Relaxed structures from a DFT study of S substituting for Si at the (112)[1-10] symmetric tilt grain boundary in C11b WSi2

They can include metastable forms and reference structures, such as a clean host or a free molecule. Learned potentials proposed many of the starting structures, and made any amorphous part.

A periodic cell (1 S, 111 Si and 56 W atoms), relaxed in r2SCAN with the first 20 atoms held:
168
Lattice="9.0838 0 0 4.5419 9.0292 0 0 0 28.2656" pbc="T T T"
W 1.135 0.499 0
W 5.677 0.499 0
W 5.677 5.014 0
W 10.219 5.014 0
Si 3.406 3.992 1.119
Si 7.948 3.992 1.119
Si 7.948 8.506 1.119
Si 12.49 8.506 1.119
Si 5.677 2.716 1.341
Si 10.219 2.716 1.341
Si 5.677 7.231 1.341
Si 10.219 7.231 1.341
Si 5.677 2.716 26.925
Si 10.219 2.716 26.925
Si 5.677 7.231 26.925
Si 10.219 7.231 26.925
Si 3.406 3.992 27.147
Si 7.948 3.992 27.147
Si 7.948 8.506 27.147
Si 12.49 8.506 27.147
W 3.406 1.677 2.217
W 7.948 1.677 2.217
W 3.406 6.192 2.218
W 7.948 6.192 2.218
Si 1.135 0.542 2.773
Si 5.677 0.542 2.769
Si 5.677 5.057 2.771
Si 10.219 5.056 2.77
Si 3.406 3.943 3.564
Si 7.948 3.943 3.564
Si 7.947 8.458 3.565
Si 12.491 8.458 3.565
W 5.677 2.809 4.107
W 10.219 2.807 4.11
W 5.677 7.323 4.109
W 10.219 7.323 4.108
Si 3.405 1.687 4.768
Si 7.948 1.687 4.768
Si 3.406 6.202 4.768
Si 7.948 6.202 4.768
Si 1.135 0.549 5.447
Si 5.677 0.548 5.432
Si 5.677 5.064 5.435
Si 10.218 5.061 5.434
W 3.404 3.949 6.119
W 7.949 3.949 6.119
W 7.946 8.465 6.119
W 12.49 8.465 6.12
Si 5.677 2.829 6.728
Si 10.218 2.825 6.733
Si 5.676 7.345 6.734
Si 10.218 7.343 6.729
Si 3.405 1.688 7.427
Si 7.948 1.688 7.428
Si 3.407 6.207 7.424
Si 7.945 6.207 7.424
W 5.676 0.569 8.038
W 5.676 5.085 8.041
W 10.218 5.086 8.05
W 1.135 0.571 8.069
Si 3.406 3.969 8.724
Si 7.947 3.969 8.725
Si 7.942 8.49 8.737
Si 12.495 8.49 8.737
Si 5.676 2.833 9.385
Si 10.218 2.804 9.385
Si 10.218 7.343 9.373
Si 5.676 7.36 9.385
W 3.405 1.713 10.057
W 7.948 1.712 10.056
W 3.413 6.233 10.053
W 7.939 6.232 10.052
Si 5.677 0.562 10.576
Si 5.677 5.105 10.598
Si 10.218 5.091 10.585
Si 1.133 0.582 10.747
Si 3.41 3.978 11.379
Si 7.944 3.975 11.38
Si 7.928 8.502 11.407
Si 12.507 8.504 11.409
W 5.678 2.838 11.918
W 10.217 7.34 11.925
W 10.22 2.854 11.973
W 5.675 7.329 11.97
Si 3.433 1.751 12.751
Si 7.936 1.752 12.77
Si 3.369 6.279 12.78
Si 7.981 6.283 12.782
Si 5.679 0.522 12.996
Si 5.677 5.033 13.014
Si 10.215 5.051 13.015
Si 1.205 1.712 14.132
W 3.383 4.01 14.133
W 7.962 4.012 14.132
S 5.664 8.503 14.132
W 8.151 8.476 14.132
W 12.277 8.466 14.133
Si 5.679 0.522 15.27
Si 5.676 5.033 15.252
Si 10.215 5.051 15.251
Si 3.433 1.751 15.514
Si 7.936 1.752 15.495
Si 3.369 6.279 15.485
Si 7.981 6.283 15.484
W 5.678 2.838 16.347
W 10.22 2.854 16.292
W 5.675 7.33 16.296
W 10.217 7.34 16.34
Si 3.41 3.978 16.887
Si 7.944 3.975 16.886
Si 7.928 8.502 16.858
Si 12.506 8.504 16.857
Si 1.133 0.582 17.519
Si 5.677 0.562 17.69
Si 5.677 5.105 17.668
Si 10.218 5.092 17.681
W 3.405 1.713 18.208
W 7.948 1.712 18.209
W 3.413 6.233 18.212
W 7.939 6.232 18.214
Si 5.676 2.833 18.88
Si 10.218 2.804 18.881
Si 10.218 7.343 18.893
Si 5.676 7.36 18.881
Si 3.406 3.969 19.541
Si 7.947 3.969 19.54
Si 7.942 8.49 19.528
Si 12.494 8.49 19.528
W 1.135 0.572 20.197
W 5.676 0.569 20.227
W 5.676 5.085 20.225
W 10.218 5.086 20.216
Si 3.405 1.688 20.839
Si 7.948 1.688 20.837
Si 3.407 6.207 20.842
Si 7.945 6.207 20.842
Si 5.676 2.829 21.538
Si 10.218 2.826 21.532
Si 5.676 7.345 21.531
Si 10.218 7.343 21.536
W 3.404 3.95 22.147
W 7.949 3.949 22.147
W 7.946 8.465 22.146
W 12.49 8.465 22.146
Si 1.135 0.549 22.818
Si 5.677 0.548 22.833
Si 5.677 5.063 22.831
Si 10.219 5.061 22.832
Si 3.405 1.687 23.497
Si 7.948 1.687 23.497
Si 3.406 6.202 23.497
Si 7.948 6.202 23.497
W 5.677 2.809 24.158
W 10.219 2.807 24.156
W 5.677 7.323 24.156
W 10.219 7.323 24.157
Si 3.406 3.943 24.702
Si 7.948 3.943 24.702
Si 7.947 8.458 24.701
Si 12.491 8.458 24.701
Si 1.135 0.542 25.492
Si 5.677 0.542 25.496
Si 5.677 5.057 25.494
Si 10.219 5.056 25.495
W 3.406 1.677 26.048
W 7.948 1.677 26.048
W 3.406 6.192 26.048
W 7.948 6.192 26.048

A periodic cell (112 Si and 56 W atoms), relaxed in r2SCAN with the first 20 atoms held:
168
Lattice="9.0838 0 0 4.5419 9.0292 0 0 0 28.2656" pbc="T T T"
W 1.135 0.499 0
W 5.677 0.499 0
W 5.677 5.014 0
W 10.219 5.014 0
Si 3.406 3.992 1.119
Si 7.948 3.992 1.119
Si 7.948 8.506 1.119
Si 12.49 8.506 1.119
Si 5.677 2.716 1.341
Si 10.219 2.716 1.341
Si 5.677 7.231 1.341
Si 10.219 7.231 1.341
Si 5.677 2.716 26.925
Si 10.219 2.716 26.925
Si 5.677 7.231 26.925
Si 10.219 7.231 26.925
Si 3.406 3.992 27.147
Si 7.948 3.992 27.147
Si 7.948 8.506 27.147
Si 12.49 8.506 27.147
W 3.406 1.677 2.216
W 7.948 1.677 2.216
W 3.406 6.192 2.216
W 7.948 6.192 2.216
Si 1.135 0.541 2.77
Si 5.677 0.541 2.767
Si 5.677 5.057 2.768
Si 10.219 5.056 2.768
Si 3.406 3.943 3.561
Si 7.948 3.943 3.561
Si 7.947 8.458 3.562
Si 12.49 8.458 3.562
W 5.677 2.808 4.103
W 10.219 2.807 4.106
W 5.677 7.322 4.106
W 10.219 7.322 4.104
Si 3.406 1.687 4.765
Si 7.948 1.687 4.766
Si 3.406 6.202 4.765
Si 7.947 6.202 4.765
Si 1.134 0.548 5.443
Si 5.677 0.547 5.428
Si 5.677 5.063 5.431
Si 10.218 5.061 5.429
W 3.404 3.947 6.112
W 7.948 3.947 6.113
W 7.946 8.463 6.114
W 12.49 8.464 6.115
Si 5.677 2.828 6.723
Si 10.218 2.826 6.727
Si 5.676 7.344 6.728
Si 10.218 7.343 6.725
Si 3.405 1.686 7.42
Si 7.948 1.687 7.425
Si 3.407 6.206 7.421
Si 7.946 6.206 7.421
W 5.676 0.569 8.033
W 5.676 5.082 8.034
W 10.219 5.083 8.036
W 1.135 0.569 8.064
Si 3.406 3.971 8.717
Si 7.947 3.97 8.719
Si 7.943 8.488 8.729
Si 12.493 8.488 8.73
Si 5.677 2.831 9.381
Si 10.217 2.805 9.368
Si 10.217 7.344 9.373
Si 5.675 7.36 9.378
W 3.403 6.226 10.041
W 7.948 6.226 10.037
W 3.403 1.711 10.053
W 7.949 1.711 10.057
Si 5.679 0.56 10.57
Si 5.678 5.105 10.593
Si 10.217 5.093 10.577
Si 1.13 0.586 10.744
Si 3.411 3.983 11.365
Si 7.945 3.977 11.372
Si 7.918 8.491 11.398
Si 12.513 8.495 11.407
W 5.679 2.837 11.917
W 10.22 2.886 11.944
W 5.676 7.31 11.933
W 10.213 7.346 11.921
Si 3.456 1.744 12.705
Si 7.956 1.746 12.772
Si 3.377 6.275 12.775
Si 7.967 6.287 12.778
Si 5.683 0.526 13
Si 5.679 5.03 13.013
Si 10.208 5.067 13.017
Si 1.342 1.848 14.133
W 3.372 3.986 14.133
W 7.961 3.996 14.133
Si 5.644 8.523 14.133
W 8.078 8.483 14.133
W 12.314 8.455 14.133
Si 10.209 5.067 15.249
Si 5.683 0.526 15.266
Si 5.679 5.03 15.252
Si 7.957 1.746 15.493
Si 3.377 6.275 15.491
Si 7.968 6.287 15.487
Si 3.456 1.745 15.561
W 5.679 2.837 16.348
W 10.22 2.886 16.322
W 5.676 7.31 16.332
W 10.213 7.346 16.345
Si 3.411 3.983 16.901
Si 7.945 3.977 16.894
Si 7.918 8.491 16.867
Si 12.513 8.495 16.859
Si 1.13 0.586 17.521
Si 5.679 0.56 17.695
Si 5.678 5.105 17.673
Si 10.217 5.093 17.689
W 3.403 1.711 18.212
W 7.949 1.711 18.209
W 3.403 6.226 18.225
W 7.948 6.226 18.228
Si 5.677 2.831 18.885
Si 10.218 2.805 18.898
Si 10.217 7.343 18.893
Si 5.675 7.36 18.887
Si 3.406 3.971 19.549
Si 7.947 3.97 19.546
Si 7.943 8.488 19.537
Si 12.493 8.488 19.535
W 1.135 0.569 20.201
W 5.676 0.569 20.233
W 5.676 5.082 20.231
W 10.219 5.083 20.229
Si 3.405 1.686 20.846
Si 7.948 1.687 20.841
Si 3.407 6.206 20.845
Si 7.946 6.206 20.845
Si 5.677 2.828 21.542
Si 10.218 2.826 21.538
Si 5.676 7.344 21.537
Si 10.218 7.343 21.54
W 3.405 3.947 22.153
W 7.949 3.947 22.153
W 7.946 8.463 22.151
W 12.491 8.464 22.151
Si 1.135 0.548 22.823
Si 5.677 0.547 22.837
Si 5.677 5.063 22.834
Si 10.218 5.061 22.837
Si 3.406 1.687 23.501
Si 7.948 1.687 23.5
Si 3.406 6.202 23.5
Si 7.948 6.202 23.501
W 5.677 2.808 24.162
W 10.219 2.807 24.159
W 5.677 7.323 24.16
W 10.219 7.322 24.161
Si 3.406 3.943 24.705
Si 7.948 3.943 24.705
Si 7.947 8.458 24.704
Si 12.49 8.458 24.704
Si 1.135 0.542 25.495
Si 5.677 0.541 25.499
Si 5.677 5.057 25.497
Si 10.219 5.056 25.498
W 3.406 1.678 26.05
W 7.948 1.678 26.05
W 7.948 6.192 26.05
W 3.406 6.192 26.05

A periodic cell (1 S, 111 Si and 56 W atoms), relaxed in r2SCAN with the first 20 atoms held:
168
Lattice="9.0838 0 0 4.5419 9.0292 0 0 0 28.2656" pbc="T T T"
W 1.135 0.499 0
W 5.677 0.499 0
W 5.677 5.014 0
W 10.219 5.014 0
Si 3.406 3.992 1.119
Si 7.948 3.992 1.119
Si 7.948 8.506 1.119
Si 12.49 8.506 1.119
Si 5.677 2.716 1.341
Si 10.219 2.716 1.341
Si 5.677 7.231 1.341
Si 10.219 7.231 1.341
Si 5.677 2.716 26.925
Si 10.219 2.716 26.925
Si 5.677 7.231 26.925
Si 10.219 7.231 26.925
Si 3.406 3.992 27.147
Si 7.948 3.992 27.147
Si 7.948 8.506 27.147
Si 12.49 8.506 27.147
W 3.406 1.676 2.213
W 7.948 1.676 2.213
W 3.406 6.192 2.213
W 7.948 6.191 2.213
Si 1.136 0.539 2.76
Si 5.677 0.539 2.76
Si 5.678 5.054 2.76
Si 10.219 5.054 2.76
Si 3.406 3.942 3.554
Si 7.948 3.941 3.556
Si 7.948 8.456 3.555
Si 12.49 8.456 3.556
W 5.678 2.805 4.099
W 10.219 2.805 4.099
W 5.678 7.321 4.099
W 10.218 7.321 4.099
Si 3.406 1.685 4.756
Si 7.948 1.685 4.757
Si 3.407 6.199 4.756
Si 7.948 6.199 4.756
Si 1.135 0.544 5.42
Si 5.678 0.544 5.42
Si 5.678 5.058 5.418
Si 10.219 5.058 5.418
W 3.406 3.946 6.102
W 7.948 3.946 6.107
W 7.948 8.462 6.107
W 12.49 8.461 6.106
Si 5.677 2.824 6.713
Si 10.219 2.824 6.713
Si 5.678 7.338 6.713
Si 10.219 7.339 6.713
Si 3.406 1.689 7.412
Si 7.948 1.685 7.412
Si 3.406 6.2 7.405
Si 7.948 6.199 7.41
W 1.135 0.567 8.03
W 5.678 0.567 8.03
W 5.679 5.079 8.029
W 10.218 5.079 8.029
Si 3.407 3.965 8.691
Si 7.948 3.96 8.701
Si 7.948 8.478 8.694
Si 12.49 8.485 8.701
Si 5.68 2.825 9.367
Si 10.217 2.825 9.367
Si 5.676 7.339 9.365
Si 10.22 7.339 9.365
W 3.406 1.705 10.024
W 7.948 1.712 10.049
W 3.406 6.229 10.027
W 7.948 6.217 10.031
Si 1.15 0.567 10.578
Si 5.663 0.567 10.578
Si 5.685 5.081 10.572
Si 10.212 5.081 10.572
Si 3.406 4.019 11.301
Si 7.948 8.435 11.318
Si 7.949 3.974 11.38
Si 12.49 8.475 11.354
W 5.65 2.817 11.918
W 10.246 2.817 11.918
W 5.682 7.336 11.919
W 10.215 7.337 11.919
Si 7.949 1.811 12.798
S 3.407 1.861 12.844
Si 3.407 6.301 12.808
Si 7.949 6.317 12.817
Si 1.019 0.485 13.017
Si 5.795 0.485 13.017
Si 5.679 5.03 13.018
Si 10.218 5.03 13.018
W 3.407 4.005 14.135
W 7.948 4.019 14.133
W 12.491 8.523 14.132
W 7.948 8.546 14.15
Si 1.175 0.539 15.238
Si 5.639 0.539 15.238
Si 5.676 5.049 15.256
Si 10.222 5.049 15.256
Si 7.949 1.794 15.49
Si 3.407 6.313 15.487
Si 7.949 6.334 15.47
Si 3.407 1.794 15.597
W 5.675 7.359 16.349
W 10.222 7.359 16.349
W 5.672 2.845 16.35
W 10.225 2.845 16.35
Si 3.407 3.993 16.907
Si 7.948 3.984 16.895
Si 7.948 8.488 16.91
Si 12.49 8.496 16.891
Si 1.13 0.577 17.691
Si 5.683 0.577 17.691
Si 5.681 5.096 17.694
Si 10.216 5.096 17.694
W 3.406 1.715 18.243
W 7.948 1.718 18.224
W 3.406 6.23 18.233
W 7.948 6.232 18.231
Si 5.677 2.835 18.899
Si 10.22 2.835 18.899
Si 5.676 7.35 18.897
Si 10.221 7.35 18.897
Si 3.406 3.976 19.564
Si 7.948 3.975 19.561
Si 7.948 8.489 19.562
Si 12.49 8.491 19.558
W 1.135 0.574 20.239
W 5.678 0.574 20.239
W 5.678 5.088 20.239
W 10.218 5.088 20.239
Si 3.407 1.691 20.865
Si 7.949 1.692 20.856
Si 3.407 6.209 20.856
Si 7.949 6.208 20.855
Si 5.678 2.832 21.552
Si 10.219 2.832 21.551
Si 5.677 7.346 21.551
Si 10.219 7.346 21.551
W 3.407 3.952 22.162
W 7.949 3.952 22.161
W 7.949 8.466 22.163
W 12.49 8.466 22.161
Si 1.135 0.549 22.845
Si 5.678 0.549 22.845
Si 5.678 5.064 22.846
Si 10.219 5.064 22.846
Si 3.407 1.689 23.511
Si 7.949 1.69 23.509
Si 3.407 6.205 23.509
Si 7.949 6.204 23.509
W 5.678 2.809 24.168
W 10.219 2.809 24.168
W 5.678 7.324 24.168
W 10.219 7.324 24.168
Si 3.406 3.945 24.711
Si 7.948 3.945 24.71
Si 7.948 8.459 24.711
Si 12.49 8.46 24.71
Si 1.136 0.542 25.504
Si 5.678 0.542 25.504
Si 5.678 5.057 25.504
Si 10.219 5.057 25.504
W 3.407 1.678 26.055
W 7.948 1.678 26.054
W 3.407 6.193 26.055
W 7.948 6.193 26.054

A periodic cell (1 S, 111 Si and 56 W atoms), relaxed in r2SCAN with the first 20 atoms held:
168
Lattice="9.0838 0 0 4.5419 9.0292 0 0 0 28.2656" pbc="T T T"
W 1.135 0.499 0
W 5.677 0.499 0
W 5.677 5.014 0
W 10.219 5.014 0
Si 3.406 3.992 1.119
Si 7.948 3.992 1.119
Si 7.948 8.506 1.119
Si 12.49 8.506 1.119
Si 5.677 2.716 1.341
Si 10.219 2.716 1.341
Si 5.677 7.231 1.341
Si 10.219 7.231 1.341
Si 5.677 2.716 26.925
Si 10.219 2.716 26.925
Si 5.677 7.231 26.925
Si 10.219 7.231 26.925
Si 3.406 3.992 27.147
Si 7.948 3.992 27.147
Si 7.948 8.506 27.147
Si 12.49 8.506 27.147
W 3.406 1.677 2.217
W 7.948 1.677 2.217
W 3.406 6.192 2.217
W 7.948 6.192 2.217
Si 1.135 0.541 2.757
Si 5.677 0.541 2.758
Si 5.677 5.054 2.757
Si 10.219 5.056 2.759
Si 3.406 3.943 3.556
Si 7.948 3.943 3.556
Si 7.949 8.458 3.555
Si 12.489 8.458 3.555
W 5.677 2.808 4.102
W 10.219 2.809 4.104
W 5.677 7.324 4.104
W 10.219 7.325 4.105
Si 3.407 1.689 4.757
Si 7.947 1.689 4.757
Si 3.406 6.202 4.757
Si 7.948 6.202 4.757
Si 1.135 0.547 5.411
Si 5.677 0.548 5.42
Si 5.677 5.061 5.417
Si 10.219 5.064 5.42
W 3.405 3.949 6.111
W 7.949 3.949 6.111
W 7.942 8.469 6.112
W 12.495 8.469 6.112
Si 5.677 2.826 6.709
Si 10.219 2.831 6.709
Si 5.677 7.346 6.708
Si 10.219 7.348 6.711
Si 3.404 1.691 7.41
Si 7.949 1.691 7.41
Si 3.406 6.205 7.41
Si 7.947 6.205 7.41
W 5.677 0.58 8.037
W 5.677 5.077 8.027
W 10.219 5.101 8.032
W 1.135 0.574 8.066
Si 3.413 3.976 8.71
Si 7.94 3.976 8.71
Si 7.963 8.478 8.699
Si 12.475 8.478 8.698
Si 10.219 2.906 9.335
Si 5.676 7.299 9.324
Si 5.676 2.83 9.365
Si 10.218 7.35 9.377
W 3.37 1.691 10.048
W 7.982 1.691 10.048
W 3.416 6.234 10.038
W 7.937 6.234 10.038
S 1.135 0.603 10.549
Si 5.677 0.58 10.579
Si 5.677 5.083 10.576
Si 10.218 5.104 10.587
Si 3.404 3.98 11.38
Si 7.949 3.98 11.38
Si 7.999 8.473 11.405
Si 12.437 8.473 11.405
W 5.676 2.838 11.905
W 10.219 2.834 11.888
W 10.218 7.348 11.924
W 5.676 7.371 11.89
Si 3.406 1.794 12.799
Si 7.947 1.795 12.8
Si 3.419 6.31 12.805
Si 7.935 6.311 12.805
Si 5.677 0.527 13.022
Si 10.218 5.024 13.024
Si 5.677 5.053 13.013
Si 1.135 0.527 13.055
W 3.422 4.02 14.124
W 7.931 4.02 14.124
W 7.956 8.53 14.135
W 12.481 8.53 14.135
Si 1.135 0.528 15.274
Si 5.677 0.526 15.259
Si 5.677 5.038 15.256
Si 10.219 5.043 15.255
Si 3.408 1.801 15.482
Si 7.946 1.801 15.482
Si 3.407 6.313 15.485
Si 7.947 6.313 15.485
W 5.676 2.839 16.347
W 10.218 2.841 16.349
W 10.219 7.354 16.346
W 5.677 7.353 16.352
Si 3.406 3.976 16.902
Si 7.947 3.976 16.902
Si 7.946 8.49 16.904
Si 12.491 8.49 16.904
Si 1.135 0.574 17.702
Si 5.677 0.575 17.696
Si 5.677 5.087 17.694
Si 10.218 5.088 17.696
W 3.406 1.711 18.233
W 7.947 1.711 18.233
W 3.405 6.225 18.232
W 7.948 6.225 18.232
Si 5.676 2.83 18.898
Si 10.218 2.831 18.898
Si 5.677 7.343 18.899
Si 10.218 7.345 18.896
Si 3.406 3.971 19.561
Si 7.948 3.971 19.561
Si 7.948 8.485 19.561
Si 12.489 8.485 19.561
W 1.135 0.569 20.242
W 5.677 0.569 20.241
W 5.677 5.084 20.241
W 10.219 5.084 20.241
Si 3.406 1.689 20.856
Si 7.948 1.689 20.856
Si 3.406 6.203 20.856
Si 7.948 6.203 20.856
Si 5.677 2.828 21.551
Si 10.219 2.828 21.551
Si 5.677 7.343 21.551
Si 10.219 7.343 21.551
W 3.406 3.948 22.162
W 7.948 3.948 22.162
W 7.948 8.463 22.162
W 12.49 8.463 22.162
Si 1.135 0.546 22.846
Si 5.677 0.547 22.845
Si 5.677 5.061 22.845
Si 10.219 5.061 22.845
Si 3.406 1.687 23.509
Si 7.948 1.687 23.509
Si 3.406 6.202 23.509
Si 7.948 6.202 23.509
W 5.677 2.807 24.169
W 10.219 2.807 24.169
W 5.677 7.322 24.169
W 10.219 7.322 24.169
Si 3.406 3.943 24.71
Si 7.948 3.943 24.71
Si 7.948 8.458 24.71
Si 12.49 8.458 24.71
Si 1.135 0.541 25.503
Si 5.677 0.541 25.503
Si 5.677 5.056 25.503
Si 10.219 5.056 25.503
W 3.406 1.677 26.055
W 7.948 1.677 26.055
W 3.406 6.192 26.055
W 7.948 6.192 26.055

A slab (1 S, 111 Si and 56 W atoms), relaxed in r2SCAN with the first 20 atoms held:
168
Lattice="9.0838 0 0 4.5419 9.0292 0 0 0 40.47" pbc="T T F"
Si 5.676 2.762 17.906
Si 10.218 2.762 17.906
Si 5.676 7.276 17.906
Si 10.218 7.276 17.906
Si 3.405 4.038 18.129
Si 7.947 4.038 18.129
Si 7.947 8.552 18.129
Si 12.489 8.552 18.129
W 1.134 0.542 19.252
W 5.676 0.542 19.252
W 5.676 5.057 19.252
W 10.218 5.057 19.252
Si 3.405 4.036 20.371
Si 7.947 4.036 20.371
Si 7.947 8.551 20.371
Si 12.489 8.551 20.371
Si 5.676 2.761 20.596
Si 10.218 2.761 20.596
Si 5.676 7.275 20.596
Si 10.218 7.275 20.596
Si 3.405 2.213 6.502
Si 7.946 2.213 6.502
Si 3.404 6.728 6.502
Si 7.946 6.728 6.502
W 5.675 2.813 7.374
W 10.217 2.813 7.374
W 5.675 7.327 7.374
W 10.217 7.327 7.374
Si 3.405 4.01 7.986
Si 7.947 4.01 7.986
Si 7.947 8.525 7.986
Si 12.489 8.525 7.986
Si 1.134 0.601 8.485
Si 5.676 0.601 8.485
Si 5.676 5.115 8.485
Si 10.218 5.115 8.485
W 3.405 1.74 9.262
W 7.947 1.74 9.262
W 3.405 6.254 9.262
W 7.947 6.254 9.262
Si 5.676 2.853 9.885
Si 10.218 2.853 9.885
Si 5.676 7.367 9.885
Si 10.218 7.367 9.885
Si 3.405 3.996 10.536
Si 7.947 3.996 10.536
Si 7.947 8.511 10.536
Si 12.489 8.511 10.536
W 1.134 0.605 11.21
W 5.676 0.605 11.21
W 5.676 5.119 11.21
W 10.218 5.119 11.21
Si 3.405 1.729 11.841
Si 7.947 1.729 11.841
Si 3.405 6.243 11.841
Si 7.947 6.243 11.841
Si 5.676 2.862 12.528
Si 10.218 2.862 12.528
Si 5.676 7.376 12.528
Si 10.218 7.376 12.528
W 3.405 3.992 13.15
W 7.947 3.992 13.15
W 7.947 8.507 13.151
W 12.489 8.507 13.151
Si 1.134 0.593 13.814
Si 5.676 0.593 13.814
Si 5.676 5.108 13.814
Si 10.217 5.108 13.814
Si 3.405 1.728 14.492
Si 7.947 1.728 14.492
Si 3.405 6.243 14.492
Si 7.947 6.243 14.492
W 5.676 2.853 15.15
W 10.218 2.853 15.15
W 5.676 7.368 15.15
W 10.218 7.368 15.15
Si 3.405 3.989 15.692
Si 7.947 3.989 15.692
Si 7.947 8.503 15.692
Si 12.489 8.503 15.692
Si 1.134 0.586 16.48
Si 5.676 0.586 16.48
Si 5.676 5.101 16.48
Si 10.218 5.101 16.48
W 3.405 1.722 17.039
W 7.947 1.722 17.039
W 3.405 6.237 17.039
W 7.947 6.237 17.039
W 3.405 1.721 21.464
W 7.947 1.721 21.464
W 3.405 6.235 21.464
W 7.947 6.235 21.464
Si 1.134 0.585 22.018
Si 5.676 0.585 22.018
Si 5.676 5.099 22.019
Si 10.218 5.099 22.018
Si 3.406 3.986 22.809
Si 7.947 3.986 22.809
Si 7.947 8.501 22.808
Si 12.489 8.501 22.808
W 5.676 2.851 23.353
W 10.218 2.851 23.352
W 5.676 7.366 23.352
W 10.218 7.366 23.352
Si 3.405 1.729 24.01
Si 7.947 1.729 24.01
Si 3.405 6.244 24.01
Si 7.947 6.244 24.01
Si 1.134 0.591 24.683
Si 5.676 0.591 24.684
Si 5.676 5.106 24.686
Si 10.218 5.106 24.683
W 3.406 3.991 25.355
W 7.947 3.991 25.355
W 7.947 8.506 25.354
W 12.489 8.506 25.354
Si 5.676 2.867 25.976
Si 10.218 2.869 25.974
Si 5.676 7.383 25.973
Si 10.218 7.383 25.975
Si 3.406 1.731 26.659
Si 7.946 1.731 26.659
Si 3.404 6.245 26.657
Si 7.948 6.245 26.657
W 1.134 0.612 27.296
W 5.676 0.61 27.295
W 5.676 5.127 27.298
W 10.218 5.13 27.293
Si 3.407 4.002 27.958
Si 7.945 4.002 27.958
Si 7.949 8.515 27.955
Si 12.488 8.515 27.955
Si 5.676 2.863 28.623
Si 10.218 2.863 28.611
Si 5.676 7.372 28.601
Si 10.218 7.378 28.624
W 3.404 1.736 29.255
W 7.949 1.736 29.255
W 3.413 6.259 29.261
W 7.94 6.258 29.261
Si 1.135 0.629 29.939
Si 5.677 0.625 29.934
Si 10.218 5.129 29.922
Si 5.676 5.136 29.957
Si 3.411 3.983 30.582
Si 7.942 3.983 30.582
Si 7.945 8.509 30.58
Si 12.492 8.509 30.58
W 5.677 2.866 31.205
W 10.219 2.887 31.177
W 5.676 7.404 31.246
W 10.219 7.395 31.208
Si 3.373 6.224 31.942
Si 7.98 6.224 31.941
Si 3.399 1.731 31.987
Si 7.954 1.731 31.987
Si 5.677 0.624 32.497
Si 1.135 0.66 32.516
Si 10.218 5.13 32.501
Si 5.676 5.193 32.612
W 3.402 3.936 33.088
W 7.95 3.936 33.088
W 7.898 8.446 33.061
W 12.539 8.446 33.062
S 5.677 7.355 33.779
Si 10.218 3.233 33.898
Si 5.676 3.275 33.938
Si 10.218 7.817 33.937
